Relaxed structures: R-3m Sr3V2O8(01-12) on P-4m2 CdZnTe2(100) [zincblende (110)]

2 cells of Sr3V2O8(01-12) on 3 of CdZnTe2(100), with [01-1-1] along [011]; the film is strained by +4.5% and −2.2% in the plane and −1.0% along its normal. The learned potential PET-MAD placed the film on the substrate, for up to three pairs of terminations. DFT then relaxed up to 6 Å on each side of the interface, with the rest of the substrate held and the rest of the film rigid, and the same atoms of each slab alone.

The interface (15 Cd, 80 O, 30 Sr, 30 Te, 20 V and 15 Zn atoms), relaxed in r2SCAN+rVV10:
190
Lattice="4.4305 6.3806 0 -8.861 6.3806 0 0 0 57.6" pbc="T T F"
Te -2.219 4.465 7.094
Te 2.211 4.465 7.094
Te -2.219 10.846 7.094
Cd -4.434 5.92 7.813
Cd -0.004 5.92 7.813
Cd -4.434 12.3 7.813
Zn -2.218 3.23 9.4
Zn 2.213 3.23 9.4
Zn -2.218 9.61 9.4
Te -0.003 1.747 9.459
Te -4.434 8.128 9.459
Te -0.003 8.128 9.459
Cd 0 0 11.663
Te -2.215 4.653 11.663
Te 2.215 4.653 11.663
Cd -4.43 6.381 11.663
Cd 0 6.381 11.663
Te -2.215 11.034 11.663
Te 0 1.727 13.879
Zn -2.215 3.19 13.879
Zn 2.215 3.19 13.879
Te -4.431 8.108 13.879
Te 0 8.108 13.879
Zn -2.215 9.571 13.879
Cd 0 0 16.094
Te -2.215 4.653 16.094
Te 2.215 4.653 16.094
Cd -4.43 6.381 16.094
Cd 0 6.381 16.094
Te -2.215 11.034 16.094
Te 0 1.727 18.309
Zn -2.215 3.19 18.309
Zn 2.215 3.19 18.309
Te -4.431 8.108 18.309
Te 0 8.108 18.309
Zn -2.215 9.571 18.309
Cd 0 0 20.524
Te -2.215 4.653 20.524
Te 2.215 4.653 20.524
Cd -4.43 6.381 20.524
Cd 0 6.381 20.524
Te -2.215 11.034 20.524
Te -0.029 1.724 22.73
Te -4.405 8.111 22.742
Zn -6.654 9.518 22.659
Zn -2.258 3.205 22.78
Te -0.026 8.082 22.759
Zn -2.192 9.596 22.761
Te 2.098 4.805 24.707
Cd -4.358 12.618 24.836
Cd -0.213 6.441 25.039
Te -2.092 11.049 24.987
Te -2.299 4.552 25.103
Cd -4.388 6.49 25.052
Zn -6.765 9.19 26.281
Te 0.06 1.457 27.126
Te -4.451 8.398 27.118
Zn -2.251 2.798 27.18
Zn -2.097 9.636 27.262
Te -0.146 7.865 27.407
O -1.963 3.575 28.943
O -2.046 10.147 29.138
Sr -2.703 5.962 29.154
O -5.18 6.239 29.252
Sr -6.773 8.23 29.719
O 1.873 7.381 29.911
V -6.027 5.091 30.14
V -1.736 2.401 30.27
O -0.196 1.845 30.84
O -4.965 9.43 30.818
O -0.967 5.745 30.91
O -7.311 5.961 30.902
O 1.423 4.145 30.992
Sr 3.499 5.607 31.046
O -2.95 7.473 31.107
Sr -0.475 8.294 31.219
O -4.994 4.548 31.384
O -2.573 3.036 31.603
V 0.322 5.123 31.845
V -4.084 8.481 31.922
O 1.156 6.456 32.54
Sr -2.91 5.258 32.797
O -5.181 7.463 32.803
Sr 1.296 2.168 33.003
O -3.288 9.494 33.025
O -0.382 4.17 33.086
O 4.238 6.259 33.366
O -0.092 9.385 33.445
Sr -6.439 5.141 33.537
Sr -2.135 1.908 33.793
O -1.716 7.091 33.927
O 2.6 3.966 33.992
V 3.545 5.231 34.6
V -0.886 8.421 34.6
O -0.042 2.438 35.219
O -2.272 4.039 35.218
O -4.473 5.628 35.219
O -6.702 7.229 35.218
Sr 0.147 5.11 35.415
Sr -4.283 8.3 35.415
O 2.563 6.19 35.613
O 0.324 7.782 35.619
O -1.867 9.38 35.613
O -4.107 10.972 35.619
V 1.174 1.802 36.234
V -3.257 4.993 36.234
O 2.053 3.085 36.953
O -2.378 6.276 36.953
Sr -2.09 1.89 37.193
Sr -6.52 5.08 37.193
O 0.461 0.773 37.409
O -3.969 3.964 37.409
O 0.802 6.059 37.734
O -3.628 9.249 37.734
Sr 3.348 4.949 37.952
Sr -1.083 8.139 37.952
O -0.803 3.755 38.197
O -5.234 6.945 38.197
V 0.085 5.034 38.911
V -4.345 8.225 38.911
O 3.13 7.033 39.529
O 0.929 8.622 39.531
O -1.301 10.223 39.529
O -3.501 11.812 39.531
Sr 1.119 1.723 39.727
Sr -3.312 4.914 39.727
O 1.295 4.395 39.931
O -0.896 5.993 39.925
O -3.135 7.585 39.931
O -5.326 9.184 39.925
V 2.145 7.986 40.545
V -2.285 11.177 40.545
O -1.406 2.889 41.265
O -5.837 6.079 41.265
Sr 3.312 4.884 41.505
Sr -1.118 8.074 41.505
O 1.433 6.958 41.721
O -2.998 10.148 41.721
O 1.774 2.672 42.046
O -2.657 5.862 42.046
Sr -0.112 4.752 42.263
Sr -4.542 7.942 42.263
O 0.168 0.368 42.509
O -4.263 3.559 42.509
V 1.056 1.648 43.223
V -3.374 4.838 43.223
O 1.9 5.235 43.843
O -0.329 6.837 43.841
O -2.53 8.425 43.843
O -4.76 10.027 43.841
Sr 2.09 7.908 44.039
Sr -2.341 11.098 44.039
O 0.076 2.607 44.237
O -2.164 4.199 44.243
O -4.355 5.797 44.237
O -6.595 7.389 44.243
V 3.116 4.6 44.857
V -1.314 7.79 44.857
O 4 5.875 45.545
O -0.43 9.066 45.545
Sr -0.148 4.695 45.835
Sr -4.579 7.886 45.835
O 2.427 3.551 46.035
O -2.003 6.741 46.035
O -1.828 2.522 46.384
O -6.258 5.712 46.384
Sr 0.81 1.359 46.525
Sr -3.62 4.549 46.525
O 1.173 6.529 46.863
O -3.257 9.72 46.863
V 1.999 7.84 47.598
V -2.432 11.03 47.598
O 0.486 3.417 48.009
O -3.944 6.608 48.009
Sr 2.93 4.639 48.254
Sr -1.5 7.83 48.254
O -1.062 0.833 48.399
O -5.493 4.023 48.399
O 0.957 8.746 48.598
O -3.473 11.937 48.598
O -1.568 5.256 48.718
O -5.998 8.446 48.718
V -0.183 4.351 49.312
V -4.613 7.541 49.312
O 1.107 5.295 49.813
O -3.323 8.485 49.813
Sr 0.822 1.318 49.893
Sr -3.608 4.508 49.893
O -0.658 3.246 50.507
O -5.089 6.437 50.507

The strained slab of R-3m Sr3V2O8(01-12) alone (80 O, 30 Sr and 20 V atoms), relaxed in r2SCAN+rVV10:
130
Lattice="4.4305 6.3806 0 -8.861 6.3806 0 0 0 35.84" pbc="T T F"
O -0.841 2.798 7.12
O -5.386 6.113 7.167
Sr 1.416 2.117 7.766
Sr -3.092 5.355 7.776
O 2.159 6.917 7.865
O -2.321 10.169 7.903
V -1.781 2.07 8.324
V -6.235 5.303 8.39
O -3.097 3.122 8.826
O -7.503 6.34 9.014
O -1.087 5.92 9.121
O -5.494 9.139 9.142
O 1.151 4.126 9.226
O -3.263 7.351 9.228
Sr 3.396 5.417 9.433
Sr -1.011 8.614 9.406
O -0.718 1.769 9.672
O -5.089 4.961 9.656
V 0.143 5.206 10.072
V -4.271 8.416 10.092
O 1.137 6.396 10.813
O -3.278 9.595 10.848
Sr 1.346 2.149 11.133
Sr -3.067 5.343 11.152
O -0.649 4.28 11.289
O -5.066 7.471 11.292
O -0.101 9.386 11.621
O -4.543 12.593 11.635
Sr -2.079 1.942 11.839
Sr -6.51 5.159 11.832
O 2.611 3.987 12.129
O -1.82 7.171 12.145
V 3.538 5.232 12.815
V -0.892 8.422 12.815
O -0.049 2.439 13.435
O -2.278 4.04 13.433
O -4.479 5.629 13.435
O -6.709 7.231 13.433
Sr 0.141 5.111 13.631
Sr -4.29 8.302 13.631
O 2.557 6.191 13.828
O 0.318 7.783 13.835
O -1.873 9.381 13.828
O -4.113 10.973 13.835
V 1.168 1.803 14.449
V -3.263 4.994 14.449
O 2.047 3.086 15.169
O -2.384 6.277 15.169
Sr -2.096 1.891 15.409
Sr -6.527 5.081 15.409
O 0.455 0.775 15.624
O -3.976 3.965 15.624
O 0.796 6.06 15.95
O -3.634 9.25 15.95
Sr 3.341 4.95 16.167
Sr -1.089 8.14 16.167
O -0.81 3.756 16.413
O -5.24 6.946 16.413
V 0.079 5.035 17.127
V -4.352 8.226 17.127
O 3.124 7.034 17.745
O 0.923 8.623 17.747
O -1.307 10.224 17.745
O -3.508 11.813 17.747
Sr 1.112 1.725 17.942
Sr -3.318 4.915 17.942
O 1.289 4.396 18.146
O -0.902 5.994 18.14
O -3.142 7.586 18.146
O -5.332 9.185 18.14
V 2.139 7.988 18.761
V -2.292 11.178 18.761
O -1.413 2.89 19.48
O -5.843 6.08 19.48
Sr 3.306 4.885 19.721
Sr -1.125 8.075 19.721
O 1.426 6.959 19.936
O -3.004 10.149 19.936
O 1.767 2.673 20.262
O -2.663 5.863 20.262
Sr -0.118 4.753 20.479
Sr -4.548 7.944 20.479
O 0.162 0.369 20.724
O -4.269 3.56 20.724
V 1.05 1.649 21.439
V -3.38 4.839 21.439
O 1.894 5.236 22.059
O -0.335 6.838 22.057
O -2.536 8.427 22.059
O -4.766 10.028 22.057
Sr 2.083 7.909 22.254
Sr -2.347 11.099 22.254
O 0.069 2.608 22.452
O -2.171 4.2 22.458
O -4.361 5.798 22.452
O -6.601 7.39 22.458
V 3.11 4.601 23.073
V -1.32 7.791 23.073
O 3.994 5.877 23.761
O -0.436 9.067 23.761
Sr -0.155 4.696 24.051
Sr -4.585 7.887 24.051
O 2.421 3.552 24.251
O -2.01 6.742 24.251
O -1.834 2.523 24.599
O -6.264 5.713 24.599
Sr 0.804 1.36 24.74
Sr -3.627 4.55 24.74
O 1.167 6.531 25.079
O -3.264 9.721 25.079
V 1.992 7.841 25.814
V -2.438 11.031 25.814
O 0.48 3.418 26.224
O -3.95 6.609 26.224
Sr 2.924 4.64 26.47
Sr -1.507 7.831 26.47
O -1.069 0.834 26.615
O -5.499 4.024 26.615
O 0.951 8.747 26.814
O -3.479 11.938 26.814
O -1.574 5.257 26.934
O -6.005 8.447 26.934
V -0.189 4.352 27.528
V -4.619 7.542 27.528
O 1.101 5.296 28.029
O -3.329 8.486 28.029
Sr 0.816 1.319 28.109
Sr -3.614 4.509 28.109
O -0.665 3.247 28.723
O -5.095 6.438 28.723

The interface (15 Cd, 80 O, 30 Sr, 30 Te, 20 V and 15 Zn atoms), relaxed in r2SCAN+rVV10:
190
Lattice="4.4305 6.3806 0 -8.861 6.3806 0 0 0 57.6" pbc="T T F"
Te -0.002 1.645 6.985
Te -4.432 8.025 6.985
Te -0.002 8.025 6.985
Zn -2.219 2.778 7.774
Zn -6.649 9.159 7.774
Zn -2.218 9.159 7.774
Cd 0.002 0.088 9.329
Cd -4.429 6.468 9.329
Cd 0.001 6.468 9.329
Te -2.216 4.718 9.499
Te 2.215 4.718 9.499
Te -2.216 11.098 9.499
Te 0 1.727 11.654
Zn -2.215 3.19 11.654
Zn 2.215 3.19 11.654
Te -4.431 8.108 11.654
Te 0 8.108 11.654
Zn -2.215 9.571 11.654
Cd 0 0 13.869
Te -2.215 4.653 13.869
Te 2.215 4.653 13.869
Cd -4.43 6.381 13.869
Cd 0 6.381 13.869
Te -2.215 11.034 13.869
Te 0 1.727 16.084
Zn -2.215 3.19 16.084
Zn 2.215 3.19 16.084
Te -4.431 8.108 16.084
Te 0 8.108 16.084
Zn -2.215 9.571 16.084
Cd 0 0 18.3
Te -2.215 4.653 18.3
Te 2.215 4.653 18.3
Cd -4.43 6.381 18.3
Cd 0 6.381 18.3
Te -2.215 11.034 18.3
Te 0 1.727 20.515
Zn -2.215 3.19 20.515
Zn 2.215 3.19 20.515
Te -4.431 8.108 20.515
Te 0 8.108 20.515
Zn -2.215 9.571 20.515
Te -2.176 4.688 22.686
Te 2.177 4.659 22.716
Cd -4.422 6.366 22.689
Te -2.222 11.039 22.72
Cd 0.022 6.45 22.789
Cd 4.397 6.395 22.763
Te -4.501 8.245 24.804
Zn -2.149 3.316 24.947
Zn -2.136 9.496 24.882
Zn 2.042 3.26 24.958
Te 0.123 8.146 25.027
Te -0.068 1.639 25.067
Cd -4.6 5.988 26.288
Te -2.152 4.952 26.989
Cd -4.515 12.368 27.071
Te -2.215 10.769 27.169
Te 2.086 4.371 27.292
Cd 0.206 6.451 27.272
O 0.241 0.467 29.081
Sr -0.577 2.813 29.294
O -3.077 3.037 29.308
O 0.37 6.773 29.468
Sr -4.645 5.017 29.826
O -4.906 10.678 30.008
V 0.586 8.281 30.288
V -4.037 12.051 30.382
O -2.812 6.317 30.789
O -6.923 5.067 30.922
O -0.786 9.099 30.934
O 1.185 2.694 31.016
O -5.323 7.406 31.136
Sr -3.254 8.868 31.156
O -0.873 4.325 31.254
Sr 1.633 5.232 31.3
O 1.617 7.955 31.594
O 3.998 6.326 31.717
V -2.005 5.4 31.977
V -6.409 8.428 31.961
O -5.554 9.741 32.66
O -3.184 4.444 32.823
Sr -0.753 2.171 32.929
Sr -5.493 5.495 33.119
O -1.222 6.426 33.086
O -7.143 7.498 33.204
O 2.016 6.293 33.545
O -2.504 9.559 33.476
Sr 0.082 8.452 33.65
Sr -4.469 11.586 33.911
O 0.379 4.024 34.062
O -4.155 7.278 34.113
V 1.221 5.352 34.714
V -3.21 8.543 34.714
O -0.165 0.97 35.332
O -2.366 2.559 35.333
O -4.596 4.161 35.332
O -6.796 5.75 35.333
Sr -2.177 5.232 35.529
Sr -6.607 8.422 35.529
O 2.431 4.713 35.733
O 0.24 6.311 35.727
O -2 7.903 35.733
O -4.191 9.502 35.727
V -1.15 1.924 36.348
V -5.58 5.114 36.348
O -0.271 3.207 37.067
O -4.701 6.397 37.067
Sr 0.017 8.392 37.307
Sr -4.413 11.582 37.307
O 2.568 7.276 37.523
O -1.863 10.466 37.523
O -1.521 6.18 37.849
O -5.952 9.371 37.849
Sr 1.024 5.07 38.066
Sr -3.407 8.26 38.066
O -3.127 3.877 38.311
O -7.558 7.067 38.311
V -2.239 5.156 39.026
V -6.669 8.346 39.026
O 3.036 5.553 39.645
O 0.806 7.155 39.643
O -1.395 8.743 39.645
O -3.624 10.345 39.643
Sr -1.205 1.845 39.841
Sr -5.636 5.035 39.841
O 1.211 2.925 40.039
O -1.029 4.517 40.045
O -3.219 6.115 40.039
O -5.459 7.707 40.045
V -0.179 8.108 40.66
V -4.609 11.299 40.66
O -3.73 3.011 41.379
O -8.161 6.201 41.379
Sr 0.988 5.005 41.619
Sr -3.442 8.196 41.619
O -0.891 7.08 41.834
O -5.322 10.27 41.834
O -0.55 2.794 42.16
O -4.981 5.984 42.16
Sr -2.435 4.874 42.377
Sr -6.866 8.064 42.377
O 2.275 6.871 42.623
O -2.156 10.061 42.623
V -1.267 1.769 43.337
V -5.698 4.96 43.337
O 1.778 3.768 43.955
O -0.423 5.357 43.957
O -2.653 6.958 43.955
O -4.854 8.547 43.957
Sr -0.234 8.029 44.153
Sr -4.665 11.22 44.153
O -0.057 1.13 44.357
O -2.248 2.728 44.35
O -4.488 4.32 44.357
O -6.679 5.919 44.35
V 0.793 4.721 44.971
V -3.638 7.912 44.971
O 1.677 5.997 45.66
O -2.754 9.188 45.66
Sr -2.472 4.817 45.949
Sr -6.903 8.007 45.949
O 0.103 3.673 46.15
O -4.327 6.863 46.15
O 0.279 9.024 46.498
O -4.151 12.214 46.498
Sr -1.514 1.481 46.639
Sr -5.944 4.671 46.639
O -1.15 6.651 46.977
O -5.581 9.841 46.977
V -0.325 7.962 47.712
V -4.755 11.152 47.712
O -1.837 3.539 48.123
O -6.268 6.729 48.123
Sr 0.606 4.761 48.368
Sr -3.824 7.951 48.368
O 1.045 7.335 48.513
O -3.386 10.525 48.513
O 3.064 5.677 48.712
O -1.367 8.868 48.712
O 0.539 2.187 48.833
O -3.892 5.378 48.833
V -2.506 4.473 49.426
V -6.937 7.663 49.426
O -1.216 5.417 49.927
O -5.647 8.607 49.927
Sr -1.501 1.44 50.007
Sr -5.932 4.63 50.007
O -2.982 3.368 50.621
O -7.413 6.558 50.621
